Ca4Pt4ZnCd (Pmmn)

This crystal was derived from Ca2Pt2Zn (Immm; itself a constructed crystal) by making a 2 + 2 superlattice of Zn and Cd (100) planes (on the ordered crystal's own axes).

How was it computed?
The geometry is from r2SCAN (500 eV cutoff) under symmetry constraints. Values from the hybrid HSE06 and PBEsol follow a separate relaxation.

Computing times, on virtual CPUs of a shared AMD EPYC server
Method | k-points | One run
r2SCAN | 6×4×4 | 3.8 min on 2 CPUs
PBEsol | 6×4×4 | 3.3 min on 2 CPUs
r2SCAN+SOC | 6×4×4 | 2.8 min on 16 CPUs
HSE06 | 6×4×4 | 2.7 min on 16 CPUs
One run is the wall time to compute the 20-atom cell from scratch, at fixed geometry with those k-points, plus any analysis of its bands, orbitals and charges, which differs between methods.

HSE06 tends to make a metal's bands too wide and its moments too large, so a GGA is often nearer to measurement. The density of states is a broadened average over interpolated bands, and can be 20% or more from the value at the Fermi level itself. The k-mesh alone can make changes of about 3% in the density of states, so its trend here is hardly resolved.

Where are the atoms?
The crystal is orthorhombic (Pmmn). Its primitive cell in POSCAR format:
Ca4Pt4ZnCd
1.0
0 5.7616 0
0 0 8.676
8.6297 0 0
Ca Cd Zn Pt
8 2 2 8
Direct
0 0.9968 0.3003
0 0.5027 0.2992
0.5 0.2532 0.8003
0.5 0.7473 0.7992
0 0.9968 0.6997
0 0.5027 0.7008
0.5 0.2532 0.1997
0.5 0.7473 0.2008
0.5 0.0011 0.5
0 0.2489 0
0.5 0.4989 0.5
0 0.7511 0
0.732 0.9888 0
0.7351 0.511 0
0.232 0.2612 0.5
0.2351 0.739 0.5
0.268 0.9888 0
0.2649 0.511 0
0.768 0.2612 0.5
0.7649 0.739 0.5

What is known of its stability?
At 0 K, the machine-learned potential PET-OMAD-S finds no imaginary vibration in a supercell of 40 atoms.

What does the calculation predict?
Formation energy (eV/atom): r2SCAN gives −0.921, HSE06 gives −0.912, PBEsol gives −0.814
Volume per atom (Å³): r2SCAN gives 21.57, HSE06 gives 21.90, PBEsol gives 21.09
Density of states within 0.4 eV of E_F (states/eV per atom): r2SCAN gives 0.38, HSE06 gives 0.32, PBEsol gives 0.39

It has no band gap in r2SCAN. It has none in HSE06 either.